Relaxed structures: In0.1875Al0.625Ga0.1875N/GaN on GaN(0001)

Each layer is strained to the substrate's lattice, and an alloy is one quasirandom cell.

A superlattice of the two layers (Al16Ga28In4N48), relaxed in r2SCAN:
96
Lattice="6.364 0 0 -3.182 5.5114 0 0 0 31.0758" pbc="T T T"
N -0.041 1.709 0.643
N -1.726 4.633 0.63
N 3.218 1.862 0.734
N 1.713 4.674 0.672
Ga 1.576 0.914 1.319
Al 4.783 0.916 1.332
In -0.008 3.679 1.326
Al 3.181 3.695 1.311
N 3.191 3.692 3.225
N 1.583 0.916 3.291
N 4.783 0.926 3.268
N -0.01 3.682 3.445
Al 3.171 1.86 3.822
Al 0.016 1.841 3.915
Al -1.608 4.602 3.915
Al 1.61 4.587 3.872
N 3.061 1.89 5.695
N 1.585 4.48 5.738
N 0.123 1.904 5.807
N -1.569 4.62 5.825
Al 1.619 0.936 6.408
Al 0.022 3.696 6.399
In 4.747 0.924 6.462
Ga 3.174 3.667 6.453
N 1.752 0.91 8.303
N 0.06 3.818 8.318
N 3.152 3.649 8.442
N 4.655 0.864 8.567
Ga -1.58 4.619 8.997
Al 3.18 1.841 9.103
In 0.049 1.855 9.08
Al 1.607 4.601 9.072
N 3.206 1.858 11.041
N -1.72 4.634 10.961
N 1.713 4.652 10.974
N -0.028 1.716 11.184
Ga 1.603 0.902 11.724
Al 4.762 0.894 11.684
In -0.004 3.716 11.736
Al 3.177 3.684 11.654
N 4.756 0.891 13.614
N 3.181 3.668 13.594
N 1.597 0.893 13.691
N -0.005 3.666 13.847
Al 3.186 1.828 14.223
Al -0.013 1.801 14.254
Al -1.613 4.58 14.285
Al 1.605 4.587 14.268
N -0.008 1.808 16.147
N 3.182 1.829 16.126
N -1.611 4.581 16.166
N 1.604 4.585 16.155
Ga 1.59 0.909 16.798
Ga 4.767 0.907 16.807
Ga -0.002 3.658 16.776
Ga 3.177 3.656 16.818
N -0.004 3.663 18.744
N 1.589 0.911 18.756
N 4.765 0.909 18.761
N 3.176 3.661 18.768
Ga -0.005 1.829 19.394
Ga 3.176 1.826 19.407
Ga -1.593 4.583 19.393
Ga 1.582 4.581 19.397
N -0.005 1.831 21.354
N 3.177 1.83 21.363
N -1.595 4.586 21.353
N 1.585 4.586 21.356
Ga 1.584 0.911 21.997
Ga 4.77 0.911 21.997
Ga -0.005 3.667 21.996
Ga 3.178 3.67 21.996
N 1.584 0.915 23.955
N 4.77 0.915 23.955
N -0.006 3.671 23.954
N 3.178 3.674 23.954
Ga -0.005 1.836 24.596
Ga 3.177 1.835 24.587
Ga -1.595 4.59 24.597
Ga 1.585 4.59 24.594
N 3.178 1.839 26.54
N -0.004 1.841 26.556
N -1.593 4.593 26.558
N 1.584 4.593 26.553
Ga 1.592 0.924 27.188
Ga 4.764 0.922 27.184
Ga -0.002 3.676 27.206
Ga 3.175 3.671 27.186
N 1.6 0.931 29.144
N 4.759 0.926 29.136
N 3.175 3.668 29.138
N 0.001 3.679 29.179
Ga -0.007 1.819 29.778
Ga 3.184 1.843 29.819
Ga -1.613 4.606 29.771
Ga 1.607 4.611 29.792
